Relaxed point defects in ZrMo2O8 (C2/m)

Each is one defect in a periodic cell, named by the atoms that it adds and removes. Nearby atoms may have rearranged, and its site needn't be the most stable one. Unless it was free, the lattice is the bulk crystal's, which may come from another functional.

One interstitial W atom (Mo12O48WZr6, charge +4), loosely relaxed in r2SCAN+rVV10:
67
Lattice="9.7102 0 -0.1795 4.8551 9.0364 -0.0897 -0.62 0 10.7455" pbc="T T T"
Zr 0.147 0.183 -0.001
O 4.009 1.176 0.408
W 11.927 7.755 0.47
O 8.618 7.344 0.72
O 8.547 4.451 0.756
O 11.33 5.969 0.867
O 8.721 1.398 1.015
O 3.642 4.194 1.032
O 4.099 7.568 1.012
Mo 8.219 8.938 1.346
O 6.29 2.789 1.36
O 1.598 0.05 1.496
Mo 8.047 2.94 1.627
O 11.072 8.815 1.62
Mo 3.513 5.874 1.825
O 10.672 3.051 1.85
O 5.6 5.779 2.061
O 4.046 0.098 3.052
O 8.259 3.076 3.308
Mo 11.061 2.998 3.507
O 3.186 5.99 3.463
Mo 6.029 0.067 3.713
O 7.803 0.056 3.733
Mo 6.226 6.016 3.691
O 7.992 6.085 3.671
O 3.134 2.996 3.816
O 10.508 4.537 4.277
O 5.595 7.532 4.341
O 0.778 1.456 4.398
O 10.516 7.665 4.5
O 5.676 1.541 4.55
O 5.665 4.594 4.584
Zr 9.318 0.043 5.178
Zr 9.427 5.911 5.257
Zr 4.451 3.152 5.433
O 8.225 7.561 5.99
O 3.395 1.435 6.126
O 8.264 1.527 6.113
O 13.094 7.606 6.069
O 8.251 4.595 6.213
O 3.292 4.484 6.377
O 10.824 6.117 6.765
O 5.941 9.003 6.836
Mo 7.696 9.003 6.812
O 5.954 3.049 6.874
Mo 7.728 3.021 6.931
O 10.453 2.95 6.98
Mo 2.897 6.112 7.096
O 6.009 0.128 7.208
O 5.28 6.022 7.23
O 8.429 8.988 8.468
O 8.16 2.955 8.587
Mo 10.769 3.032 8.649
Mo 5.514 0.183 8.806
O 3.166 6.198 8.797
O 7.501 6.049 8.909
Mo 5.707 6.116 8.893
O 2.824 3.036 9.021
O 5.425 1.84 9.307
O 10.197 4.598 9.3
O 5.317 7.71 9.604
O 0.547 1.522 9.695
O 10.061 7.503 9.729
O 12.041 8.849 9.715
O 5.218 4.684 9.84
Zr 8.915 5.741 10.353
Zr 4.185 3.101 10.639

One interstitial W atom (Mo12O48WZr6, charge +2), loosely relaxed in r2SCAN+rVV10:
67
Lattice="9.7102 0 -0.1795 4.8551 9.0364 -0.0897 -0.62 0 10.7455" pbc="T T T"
Zr 14.437 9.02 -0.267
Zr 4.818 3.06 -0.07
O 8.592 7.557 0.637
O 13.332 7.487 0.691
O 8.566 1.491 0.799
O 8.559 4.579 0.759
O 3.646 1.606 0.923
O 3.588 4.532 0.887
O 6.279 3.036 1.432
Mo 3.006 0.093 1.548
Mo 8.061 3.04 1.544
Mo 12.734 6.022 1.489
O 10.848 6.179 1.534
O 6.107 8.905 1.521
O 10.671 8.997 1.745
O 10.703 3.057 1.788
O 5.919 6.017 1.9
W 9.558 7.563 2.506
O 8.409 3.059 3.222
O 3.479 6.021 3.294
O 8.445 8.998 3.266
Mo 11.05 3.038 3.466
Mo 6.379 6.02 3.524
O 8.264 6.184 3.475
O 13.007 8.907 3.487
Mo 6.398 0.089 3.642
O 3.123 3.033 3.754
O 5.758 1.603 4.268
O 5.81 4.535 4.311
O 10.556 4.579 4.25
O 5.782 7.487 4.318
O 0.833 1.49 4.392
O 10.521 7.555 4.375
Zr 4.582 3.055 5.256
Zr 4.674 9.016 5.279
Zr 9.519 5.971 5.375
O 13.18 7.584 6.038
O 8.334 1.414 6.097
O 8.325 4.518 6.129
O 8.321 7.465 6.129
O 3.544 1.548 6.205
O 3.504 4.507 6.221
O 6.076 2.981 6.738
O 1.279 0.012 6.834
O 10.972 5.999 6.782
Mo 7.843 2.95 6.897
Mo 3.055 0.003 6.989
Mo 3.056 6.046 7.029
O 10.352 2.95 7.166
O 5.427 6.06 7.205
O 10.317 9.025 7.155
O 8.135 2.948 8.59
O 8.173 9.019 8.604
O 3.355 6.056 8.728
Mo 5.727 0.006 8.948
Mo 10.646 2.954 8.859
Mo 5.723 6.05 8.904
O 7.517 6.002 8.974
O 7.503 0.018 9.101
O 2.704 2.987 9.195
O 10.163 4.522 9.624
O 10.177 7.466 9.629
O 5.235 1.548 9.733
O 5.279 4.508 9.714
O 5.309 7.588 9.714
O 0.448 1.42 9.844
Zr 8.97 5.978 10.38

One interstitial W atom (Mo12O48WZr6), loosely relaxed in r2SCAN+rVV10:
67
Lattice="9.7102 0 -0.1795 4.8551 9.0364 -0.0897 -0.62 0 10.7455" pbc="T T T"
Zr 9.739 5.939 -0.153
Zr 4.887 3.092 -0.07
W 9.758 9.035 -0.061
O 13.406 7.547 0.585
O 8.55 1.489 0.666
O 8.618 4.532 0.799
O 3.836 1.551 0.941
O 3.763 4.506 0.88
O 8.703 7.482 0.867
O 1.176 0.005 1.45
O 6.342 3.031 1.443
O 11.197 6.011 1.364
Mo 8.122 2.98 1.55
Mo 3.265 6.051 1.64
Mo 7.791 9.035 1.558
O 5.951 0.005 1.731
O 10.673 2.976 1.769
O 5.831 6.064 1.857
O 8.471 2.926 3.236
O 3.455 0.003 3.279
O 3.627 6.1 3.324
Mo 11.045 9.032 3.438
Mo 10.956 3.02 3.468
Mo 6.101 6.015 3.557
O 7.878 6.002 3.72
O 12.777 9.032 3.695
O 3.022 3.031 3.801
O 10.466 4.576 4.216
O 10.429 7.534 4.177
O 5.575 1.492 4.272
O 5.605 4.455 4.295
O 5.654 7.562 4.347
O 0.799 1.473 4.439
Zr 9.361 6.043 5.2
Zr 4.508 2.988 5.284
Zr 4.693 9.035 5.427
O 8.308 4.528 6.134
O 13.199 7.556 6.089
O 8.341 1.473 6.18
O 3.454 4.509 6.219
O 8.272 7.449 6.239
O 3.412 1.592 6.333
O 10.867 6.067 6.7
O 6.012 2.968 6.779
O 6.144 9.034 6.844
O 5.371 0.004 6.931
Mo 7.791 3.004 6.92
Mo 2.937 6.028 7.009
Mo 3.125 0.001 7.134
O 10.432 3.035 7.14
O 5.595 6.004 7.227
Mo 10.626 9.034 8.547
O 8.136 3.034 8.601
O 3.303 6.001 8.688
O 12.451 9.033 8.739
Mo 10.735 2.993 8.822
Mo 5.879 6.042 8.912
O 8.236 9.034 8.873
O 7.659 6.067 9.097
O 2.806 2.971 9.176
O 10.232 4.53 9.614
O 5.351 7.585 9.649
O 0.487 1.453 9.733
O 5.381 4.498 9.696
O 10.226 7.55 9.719
O 5.368 1.483 9.803
Zr 13.787 9.032 10.268

One interstitial W atom (Mo12O48WZr6, charge +6), loosely relaxed in r2SCAN+rVV10:
67
Lattice="9.7102 0 -0.1795 4.8551 9.0364 -0.0897 -0.62 0 10.7455" pbc="T T T"
Zr 0.356 0.235 0.167
O 4.011 1.209 0.483
W 12.046 8.268 0.468
O 8.715 4.394 0.811
O 8.351 0.957 0.991
O 11.624 6.446 0.994
O 8.762 7.343 1.008
O 4.026 7.563 1.004
O 6.41 2.831 1.084
O 3.585 4.103 1.06
Mo 8.12 2.84 1.546
Mo 8.346 8.976 1.523
O 6.56 9.005 1.554
O 10.925 9.021 1.702
O 10.36 2.567 1.789
Mo 3.63 5.71 1.761
O 5.556 5.876 1.946
O 4.029 0.185 3.25
O 8.048 3.011 3.213
Mo 10.983 2.847 3.427
O 3.274 5.619 3.392
O 7.955 6.082 3.609
O 3.043 2.863 3.726
Mo 6.206 6.032 3.652
O 12.734 9.029 3.67
Mo 6.116 0.054 3.769
O 10.421 4.425 4.063
O 5.594 7.502 4.374
O 10.564 7.583 4.438
O 5.661 4.575 4.47
O 0.754 1.477 4.574
O 5.775 1.534 4.602
Zr 9.454 5.874 5.152
Zr 9.298 0.009 5.337
Zr 4.452 3.098 5.348
O 8.249 7.525 5.89
O 3.415 1.41 6.103
O 8.217 4.603 6.082
O 13.085 7.518 6.053
O 8.264 1.506 6.231
O 3.357 4.435 6.352
O 10.813 6.013 6.711
Mo 7.733 8.947 6.747
O 5.958 3.087 6.796
Mo 7.727 3.084 6.916
O 5.98 8.954 6.874
O 6.008 0.039 7.047
O 10.339 3.101 7.035
Mo 2.88 6.028 7.077
O 5.392 6.038 7.297
O 8.505 8.867 8.387
Mo 5.556 0.193 8.649
O 8.136 3.177 8.585
Mo 10.636 3.178 8.705
O 3.184 6.156 8.764
O 2.698 3.068 9.047
Mo 5.684 6.167 8.971
O 5.34 1.875 9.083
O 7.489 6.151 9.137
O 10.247 4.779 9.435
O 12.079 8.963 9.523
O 5.238 7.78 9.65
O 0.395 1.694 9.794
O 5.145 4.723 9.879
O 10.074 7.792 9.964
Zr 4.202 3.008 10.452
Zr 8.935 5.88 10.497

One interstitial W atom (Mo12O48WZr6, charge +1, atomic moments summing to 0.9 μB), loosely relaxed in r2SCAN+rVV10:
67
Lattice="9.7102 0 -0.1795 4.8551 9.0364 -0.0897 -0.62 0 10.7455" pbc="T T T"
Zr 14.467 8.996 -0.253
Zr 4.799 3.027 -0.07
O 8.583 7.538 0.636
O 13.36 7.472 0.675
O 8.561 1.474 0.782
O 8.578 4.552 0.773
O 3.652 1.593 0.905
O 3.599 4.504 0.875
O 6.274 3.019 1.426
Mo 8.056 3.014 1.542
Mo 12.775 6.004 1.493
O 10.911 6.151 1.509
O 6.114 8.878 1.515
Mo 3.03 0.079 1.59
O 10.681 9.007 1.724
O 10.711 3.013 1.794
O 5.891 5.999 1.882
W 9.562 7.508 2.503
O 8.393 3.008 3.221
O 3.508 5.996 3.307
O 8.428 9.005 3.28
Mo 11.062 3.013 3.47
Mo 6.341 6.004 3.516
O 8.203 6.162 3.49
O 13.007 8.878 3.49
Mo 6.378 0.074 3.593
O 3.134 3.022 3.76
O 10.537 4.547 4.244
O 5.744 1.568 4.313
O 5.802 4.504 4.315
O 5.756 7.469 4.339
O 0.848 1.472 4.407
O 10.54 7.529 4.368
Zr 4.611 3.025 5.252
Zr 9.51 5.986 5.331
Zr 4.646 8.994 5.26
O 8.337 1.418 6.097
O 8.329 4.52 6.133
O 8.321 7.467 6.122
O 13.185 7.564 6.057
O 3.532 1.544 6.225
O 3.504 4.484 6.22
O 1.262 -0.001 6.839
O 6.09 2.985 6.755
O 10.961 5.978 6.76
Mo 7.86 2.954 6.902
Mo 7.891 9.033 6.9
Mo 3.041 6.017 7.023
O 10.339 2.952 7.157
O 5.447 6.023 7.21
O 10.332 9.011 7.152
O 8.158 2.947 8.598
O 8.175 9.002 8.601
O 3.343 6.018 8.721
Mo 10.634 2.953 8.854
Mo 5.738 6.019 8.908
Mo 10.6 9.03 8.855
O 7.528 5.975 8.995
O 7.518 0.004 9.101
O 2.695 2.98 9.182
O 10.164 4.516 9.624
O 10.181 7.455 9.622
O 5.246 1.538 9.718
O 5.281 4.484 9.716
O 5.308 7.568 9.693
O 0.449 1.415 9.837
Zr 8.981 5.986 10.42

One interstitial W atom (Mo12O48WZr6, charge +3, atomic moments summing to 0.9 μB), loosely relaxed in r2SCAN+rVV10:
67
Lattice="9.7102 0 -0.1795 4.8551 9.0364 -0.0897 -0.62 0 10.7455" pbc="T T T"
Zr 0.122 0.186 0.001
O 3.926 1.223 0.471
W 11.931 7.778 0.458
O 8.602 7.364 0.716
O 8.53 4.467 0.767
O 11.313 5.99 0.9
O 8.723 1.425 1.038
O 3.677 4.223 0.963
O 4.098 7.578 1.031
O 6.286 2.822 1.429
Mo 8.181 8.948 1.373
O 1.562 0.036 1.527
O 11.043 8.845 1.608
Mo 8.044 2.96 1.652
O 10.675 3.088 1.847
Mo 3.524 5.849 1.794
O 5.626 5.782 2.048
O 4.012 0.076 3.081
O 8.295 3.084 3.333
O 3.226 5.964 3.447
Mo 11.049 3.02 3.506
Mo 6.035 0.045 3.68
O 7.804 0.028 3.727
Mo 6.226 6.011 3.684
O 7.991 6.076 3.681
O 3.121 3.014 3.805
O 10.502 4.548 4.294
O 5.607 7.541 4.328
O 0.779 1.46 4.382
O 5.682 1.545 4.479
O 10.501 7.643 4.468
O 5.672 4.587 4.578
Zr 9.334 0.041 5.167
Zr 9.413 5.93 5.291
Zr 4.458 3.122 5.411
O 8.23 7.533 6.047
O 13.114 7.587 6.045
O 3.4 1.44 6.083
O 8.262 1.518 6.097
O 8.246 4.578 6.227
O 3.324 4.478 6.362
O 10.849 6.088 6.763
O 5.908 9.014 6.827
Mo 7.672 9.025 6.803
O 5.95 3.014 6.87
Mo 7.724 3 6.934
O 10.45 2.954 6.994
O 5.968 0.025 7.137
Mo 2.922 6.099 7.083
O 5.309 6.029 7.226
O 3.484 0.043 8.531
O 8.162 2.926 8.588
Mo 10.763 3.039 8.668
Mo 5.525 0.115 8.753
O 3.198 6.195 8.783
Mo 5.726 6.132 8.894
O 7.52 6.066 8.919
O 2.808 3.083 9.023
O 10.171 4.598 9.319
O 5.392 1.798 9.438
O 5.326 7.723 9.614
O 0.556 1.526 9.719
O 10.079 7.487 9.721
O 12.092 8.848 9.723
O 5.251 4.698 9.831
Zr 8.926 5.77 10.388
Zr 4.265 3.041 10.582

One interstitial W atom (Mo12O48WZr6, charge +5, atomic moments summing to 0.9 μB), loosely relaxed in r2SCAN+rVV10:
67
Lattice="9.7102 0 -0.1795 4.8551 9.0364 -0.0897 -0.62 0 10.7455" pbc="T T T"
Zr 0.247 0.127 0.047
W 11.954 8.275 0.426
O 3.995 1.245 0.525
O 8.698 4.39 0.802
O 13.683 7.556 0.763
O 8.325 1.039 0.94
O 8.731 7.359 0.949
O 3.57 4.155 1.002
O 11.561 6.443 0.998
O 6.359 2.898 1.201
O 6.483 9.008 1.455
Mo 8.268 8.978 1.5
Mo 8.095 2.844 1.553
Mo 3.619 5.754 1.737
O 6.047 0.028 1.821
O 10.42 2.665 1.811
O 5.558 5.909 1.917
O 3.915 0.14 3.237
O 8.135 2.958 3.234
O 3.292 5.704 3.381
Mo 10.972 2.887 3.456
Mo 6.183 6.049 3.64
O 7.927 6.094 3.632
Mo 6.107 0.053 3.74
O 3.037 2.917 3.737
O 12.717 9.026 3.73
O 10.413 4.467 4.112
O 5.583 7.517 4.377
O 10.519 7.574 4.392
O 5.711 1.551 4.53
O 5.655 4.591 4.466
O 0.75 1.474 4.564
Zr 9.441 5.907 5.19
Zr 4.447 3.101 5.339
Zr 9.318 0.022 5.365
O 8.268 7.554 5.953
O 3.406 1.444 6.103
O 8.22 4.613 6.126
O 13.13 7.535 6.134
O 8.266 1.505 6.246
O 3.346 4.445 6.342
O 10.807 6.043 6.736
O 5.957 3.07 6.792
Mo 7.754 8.993 6.797
Mo 7.725 3.081 6.932
O 5.995 8.984 6.905
O 5.952 0.077 7.041
O 10.338 3.08 7.064
Mo 2.876 6.023 7.096
O 5.454 5.982 7.28
O 8.49 8.973 8.433
O 8.112 3.142 8.602
Mo 5.623 0.186 8.685
Mo 10.671 3.117 8.732
O 3.182 6.075 8.776
Mo 5.803 6.095 8.942
O 2.733 3.016 9.047
O 7.602 6.092 9.084
O 5.393 1.858 9.173
O 12.196 8.894 9.421
O 10.27 4.693 9.491
O 5.319 7.696 9.605
O 0.401 1.628 9.78
O 10.092 7.704 9.833
O 5.23 4.668 9.851
Zr 4.218 3.007 10.494
Zr 8.997 5.864 10.535

One interstitial W atom (Mo12O48WZr6, charge +6), loosely relaxed in HSE06:
67
Lattice="9.7102 0 -0.1795 4.8551 9.0364 -0.0897 -0.62 0 10.7455" pbc="T T T"
Zr 0.354 0.218 0.149
O 4.052 1.207 0.482
W 12.054 8.269 0.464
O 8.752 4.382 0.81
O 11.648 6.441 0.943
O 8.389 0.962 0.99
O 6.457 2.832 1.02
O 8.783 7.358 1.017
O 4.03 7.565 1
O 3.618 4.111 1.067
Mo 8.142 2.835 1.511
O 6.586 9.021 1.495
Mo 8.355 8.984 1.493
Mo 3.64 5.71 1.741
O 10.964 9.023 1.71
O 10.387 2.593 1.833
O 5.549 5.892 1.974
O 4.023 0.198 3.199
O 8.03 3 3.155
O 3.238 5.627 3.339
Mo 10.974 2.855 3.458
O 7.915 6.082 3.648
Mo 6.185 6.033 3.673
O 12.71 9.03 3.719
Mo 6.11 0.054 3.763
O 3.017 2.878 3.774
O 10.393 4.418 4.077
O 5.574 7.486 4.386
O 10.526 7.601 4.405
O 5.625 4.591 4.47
O 0.726 1.488 4.573
O 5.739 1.512 4.584
Zr 9.445 5.875 5.148
Zr 9.293 0.017 5.347
Zr 4.45 3.091 5.356
O 8.261 7.541 5.898
O 3.427 1.394 6.115
O 8.249 4.585 6.08
O 13.125 7.506 6.067
O 8.285 1.509 6.248
O 3.391 4.444 6.357
O 10.831 6.013 6.658
Mo 7.736 8.946 6.74
O 5.979 3.076 6.756
O 6 8.955 6.845
Mo 7.73 3.08 6.898
Mo 2.879 6.026 7.05
O 6.005 0.027 7.096
O 10.368 3.094 7.088
O 5.44 6.03 7.349
O 8.488 8.857 8.376
O 8.101 3.177 8.548
Mo 5.523 0.198 8.666
Mo 10.638 3.17 8.74
O 3.152 6.147 8.716
Mo 5.7 6.16 9.002
O 5.313 1.87 9.067
O 2.68 3.062 9.098
O 7.481 6.144 9.21
O 10.218 4.757 9.443
O 12.053 8.975 9.536
O 5.215 7.763 9.634
O 0.36 1.7 9.8
O 5.11 4.739 9.884
O 10.067 7.802 9.971
Zr 4.211 3.012 10.457
Zr 8.956 5.883 10.525

One interstitial W atom (Mo12O48WZr6, charge +5, atomic moments summing to 1 μB), loosely relaxed in HSE06:
67
Lattice="9.7102 0 -0.1795 4.8551 9.0364 -0.0897 -0.62 0 10.7455" pbc="T T T"
Zr 0.237 0.134 0.03
W 11.988 8.267 0.439
O 4.019 1.248 0.524
O 8.739 4.382 0.806
O 8.367 1.058 0.943
O 8.743 7.384 0.949
O 3.623 4.156 1.043
O 11.59 6.418 0.954
O 4.008 7.546 0.96
O 6.395 2.912 1.149
O 6.496 9.03 1.401
Mo 8.105 2.85 1.528
Mo 8.264 8.99 1.47
Mo 3.618 5.752 1.734
O 6.095 0.021 1.837
O 10.453 2.689 1.857
O 5.55 5.91 1.972
O 3.907 0.158 3.183
O 8.106 2.964 3.186
O 3.252 5.68 3.348
Mo 10.971 2.887 3.486
Mo 6.102 0.049 3.733
Mo 6.168 6.042 3.667
O 7.899 6.088 3.661
O 3.019 2.919 3.788
O 12.69 9.018 3.774
O 10.389 4.453 4.116
O 5.561 7.494 4.394
O 10.481 7.588 4.358
O 5.685 1.534 4.501
O 5.626 4.594 4.467
O 0.725 1.478 4.559
Zr 9.431 5.902 5.171
Zr 4.449 3.089 5.342
Zr 9.319 0.023 5.365
O 8.278 7.554 5.959
O 3.426 1.42 6.114
O 8.243 4.59 6.105
O 13.16 7.527 6.14
O 8.293 1.509 6.253
O 3.385 4.455 6.337
O 10.828 6.038 6.666
O 5.974 3.056 6.751
Mo 7.759 8.98 6.781
Mo 7.725 3.076 6.902
O 6.016 8.98 6.873
O 5.974 0.066 7.088
O 10.37 3.092 7.102
Mo 2.878 6.022 7.058
O 5.491 5.981 7.336
O 8.494 8.949 8.402
O 8.069 3.151 8.554
Mo 5.6 0.185 8.7
O 3.14 6.07 8.722
Mo 10.671 3.126 8.753
Mo 5.799 6.102 8.981
O 2.715 3.022 9.091
O 5.382 1.846 9.172
O 7.576 6.1 9.169
O 12.158 8.899 9.448
O 10.235 4.687 9.486
O 5.279 7.693 9.596
O 0.363 1.647 9.764
O 5.182 4.694 9.862
O 10.084 7.734 9.861
Zr 4.225 3.007 10.49
Zr 9.01 5.876 10.564

One interstitial W atom (Mo12O48WZr6, charge +4), loosely relaxed in HSE06:
67
Lattice="9.7102 0 -0.1795 4.8551 9.0364 -0.0897 -0.62 0 10.7455" pbc="T T T"
Zr 0.146 0.176 -0.001
O 4.032 1.17 0.418
W 11.926 7.762 0.482
O 8.585 4.449 0.738
O 8.647 7.359 0.736
O 11.365 5.965 0.832
O 8.759 1.426 1.003
O 3.671 4.199 1.04
O 4.089 7.574 1.015
O 6.326 2.791 1.284
Mo 8.23 8.942 1.334
O 1.621 0.042 1.45
Mo 8.058 2.95 1.581
O 11.1 8.801 1.654
Mo 3.519 5.877 1.808
O 10.714 3.046 1.889
O 5.593 5.792 2.086
O 4.042 0.101 3.022
O 8.232 3.078 3.245
O 3.175 5.998 3.42
Mo 11.052 2.996 3.532
Mo 6.024 0.06 3.721
Mo 6.199 6.017 3.707
O 7.948 6.078 3.709
O 7.779 0.048 3.789
O 3.106 2.996 3.871
O 10.47 4.527 4.268
O 5.577 7.521 4.35
O 0.753 1.463 4.398
O 5.648 1.524 4.529
O 10.477 7.68 4.494
O 5.632 4.609 4.587
Zr 9.324 0.044 5.188
Zr 9.416 5.906 5.253
Zr 4.45 3.147 5.437
O 8.244 7.57 6.003
O 3.422 1.415 6.138
O 8.293 1.535 6.122
O 13.131 7.594 6.08
O 8.278 4.583 6.223
O 3.327 4.492 6.383
O 10.849 6.113 6.71
O 5.974 3.034 6.832
O 5.971 9.005 6.81
Mo 7.71 9 6.807
Mo 7.732 3.018 6.909
O 10.484 2.949 7.019
Mo 2.902 6.109 7.072
O 6.038 0.119 7.256
O 5.31 6.018 7.268
O 8.437 8.979 8.448
O 8.127 2.947 8.549
Mo 10.753 3.028 8.674
Mo 5.511 0.19 8.821
O 3.135 6.2 8.752
Mo 5.704 6.115 8.914
O 7.481 6.056 8.963
O 2.786 3.033 9.071
O 5.397 1.833 9.285
O 10.153 4.581 9.295
O 5.276 7.694 9.597
O 0.503 1.522 9.678
O 10.062 7.526 9.748
O 12.028 8.868 9.744
O 5.184 4.693 9.829
Zr 8.931 5.763 10.36
Zr 4.176 3.108 10.642

One interstitial W atom (Mo12O48WZr6, charge +3, atomic moments summing to 0.9 μB), loosely relaxed in HSE06:
67
Lattice="9.7102 0 -0.1795 4.8551 9.0364 -0.0897 -0.62 0 10.7455" pbc="T T T"
O 3.935 1.228 0.487
W 11.942 7.771 0.464
O 8.631 7.389 0.714
O 8.566 4.468 0.755
O 11.348 5.975 0.858
O 8.755 1.454 1.02
O 3.711 4.231 0.978
O 4.102 7.574 1.025
O 6.317 2.832 1.368
Mo 8.186 8.955 1.359
O 1.578 0.027 1.49
Mo 8.053 2.97 1.611
O 11.085 8.814 1.638
Mo 3.527 5.852 1.769
O 10.717 3.085 1.886
O 5.628 5.797 2.08
O 4.014 0.075 3.044
O 8.275 3.092 3.275
O 3.211 5.949 3.399
Mo 11.037 3.019 3.532
Mo 6.028 0.04 3.693
Mo 6.201 6.012 3.705
O 7.951 6.075 3.726
O 7.779 0.027 3.778
O 3.09 3.01 3.865
O 10.466 4.54 4.287
O 5.584 7.526 4.341
O 0.748 1.469 4.382
O 5.656 1.524 4.474
O 10.472 7.658 4.465
O 5.641 4.597 4.58
Zr 9.336 0.043 5.178
Zr 9.402 5.923 5.29
Zr 4.456 3.119 5.418
O 13.142 7.573 6.048
O 3.422 1.422 6.094
O 8.287 1.523 6.112
O 8.257 7.547 6.064
O 8.271 4.568 6.239
O 3.357 4.48 6.379
O 10.873 6.081 6.709
O 5.969 3.007 6.83
O 5.943 9.016 6.795
Mo 7.694 9.022 6.803
Mo 7.726 2.997 6.916
O 10.469 2.948 7.034
Mo 2.927 6.097 7.06
O 5.996 0.021 7.175
O 5.333 6.028 7.261
O 3.485 0.046 8.516
O 8.117 2.916 8.554
Mo 10.747 3.036 8.692
O 3.165 6.202 8.738
Mo 5.53 0.12 8.76
Mo 5.727 6.135 8.91
O 7.502 6.073 8.963
O 2.771 3.086 9.071
O 10.12 4.578 9.312
O 5.364 1.804 9.427
O 5.293 7.711 9.604
O 0.516 1.53 9.707
O 10.089 7.495 9.727
O 12.082 8.864 9.749
O 5.219 4.716 9.822
Zr 8.936 5.787 10.389
Zr 4.267 3.041 10.568
Zr -0.504 0.18 10.742

One interstitial W atom (Mo12O48WZr6, charge +2), loosely relaxed in HSE06:
67
Lattice="9.7102 0 -0.1795 4.8551 9.0364 -0.0897 -0.62 0 10.7455" pbc="T T T"
Zr 14.435 9.019 -0.257
Zr 4.81 3.064 -0.061
O 8.618 7.554 0.646
O 13.352 7.473 0.696
O 8.598 1.498 0.812
O 8.587 4.556 0.754
O 3.665 1.58 0.931
O 3.592 4.55 0.884
O 6.293 3.032 1.388
Mo 3.028 0.078 1.546
Mo 8.058 3.036 1.519
Mo 12.717 6.027 1.466
O 10.844 6.2 1.517
O 6.144 8.892 1.484
O 10.674 8.986 1.75
O 10.738 3.059 1.831
O 5.952 6.011 1.944
W 9.556 7.589 2.506
O 8.374 3.063 3.178
O 3.447 6.017 3.249
O 8.441 8.988 3.262
Mo 11.053 3.036 3.49
Mo 6.395 6.025 3.548
O 8.267 6.205 3.494
O 12.97 8.896 3.524
Mo 6.375 0.078 3.645
O 3.108 3.031 3.8
O 5.738 1.581 4.257
O 5.805 4.554 4.315
O 10.529 4.558 4.254
O 5.762 7.475 4.311
O 0.801 1.5 4.38
O 10.495 7.554 4.365
Zr 4.59 3.059 5.25
Zr 4.676 9.016 5.268
Zr 9.518 5.973 5.366
O 13.217 7.573 6.04
O 8.358 1.426 6.09
O 8.349 4.512 6.129
O 3.58 1.54 6.202
O 3.542 4.517 6.224
O 8.353 7.47 6.155
O 6.104 2.979 6.69
O 11.004 6.005 6.73
O 1.308 0.018 6.78
Mo 7.85 2.95 6.867
Mo 3.065 0.009 6.963
Mo 3.068 6.047 7.005
O 10.376 2.946 7.214
O 5.45 6.059 7.247
O 5.489 0 7.287
O 8.113 2.946 8.541
O 8.146 9.034 8.56
O 3.335 6.058 8.687
Mo 10.64 2.953 8.888
Mo 5.712 6.051 8.93
Mo 5.716 0.013 8.973
O 7.486 6.008 9.028
O 7.474 0.024 9.154
O 2.676 2.985 9.244
O 10.141 4.516 9.621
O 10.142 7.474 9.605
O 5.198 1.542 9.734
O 5.241 4.519 9.714
O 5.272 7.578 9.71
O 0.424 1.432 9.852
Zr 8.973 5.978 10.39

One interstitial W atom (Mo12O48WZr6, charge +1, atomic moments summing to 0.9 μB), loosely relaxed in HSE06:
67
Lattice="9.7102 0 -0.1795 4.8551 9.0364 -0.0897 -0.62 0 10.7455" pbc="T T T"
Zr 14.473 8.996 -0.242
Zr 4.797 3.027 -0.064
O 8.616 7.538 0.638
O 13.383 7.459 0.678
O 8.6 1.485 0.793
O 8.604 4.534 0.766
O 3.69 1.576 0.922
O 3.611 4.525 0.871
O 6.297 3.021 1.375
Mo 8.059 3.014 1.515
Mo 12.755 6.01 1.461
O 10.907 6.155 1.479
O 6.158 8.864 1.47
Mo 3.061 0.065 1.581
O 10.708 8.995 1.741
O 10.743 3.016 1.837
O 5.933 5.994 1.939
W 9.558 7.532 2.504
O 8.366 3.016 3.176
O 3.468 5.997 3.254
O 8.405 8.992 3.269
Mo 11.058 3.013 3.497
O 8.207 6.161 3.526
O 12.964 8.869 3.536
Mo 6.348 0.062 3.607
Mo 6.361 6.008 3.551
O 3.11 3.023 3.81
O 10.513 4.531 4.248
O 5.711 1.563 4.281
O 5.79 4.526 4.325
O 5.734 7.459 4.332
O 0.809 1.484 4.398
O 10.504 7.534 4.369
Zr 4.609 3.025 5.249
Zr 9.508 5.984 5.329
Zr 4.641 8.994 5.251
O 8.356 1.427 6.094
O 8.352 4.508 6.135
O 13.217 7.555 6.065
O 3.565 1.532 6.222
O 3.537 4.497 6.226
O 8.349 7.465 6.156
O 6.111 2.979 6.709
O 10.992 5.982 6.719
O 1.287 0.002 6.786
Mo 7.86 2.952 6.874
Mo 7.895 9.034 6.875
Mo 3.053 6.019 7.004
O 10.366 2.946 7.202
O 5.465 6.023 7.246
O 10.362 9.023 7.194
O 8.128 2.943 8.551
O 8.139 9.017 8.558
O 3.325 6.022 8.686
Mo 10.633 2.953 8.88
Mo 5.728 6.021 8.928
Mo 10.597 9.034 8.878
O 7.499 5.981 9.038
O 7.494 0.008 9.153
O 2.673 2.981 9.225
O 10.14 4.508 9.617
O 10.15 7.46 9.592
O 5.213 1.53 9.714
O 5.248 4.497 9.711
O 5.276 7.56 9.684
O 0.43 1.429 9.842
Zr 8.984 5.987 10.425
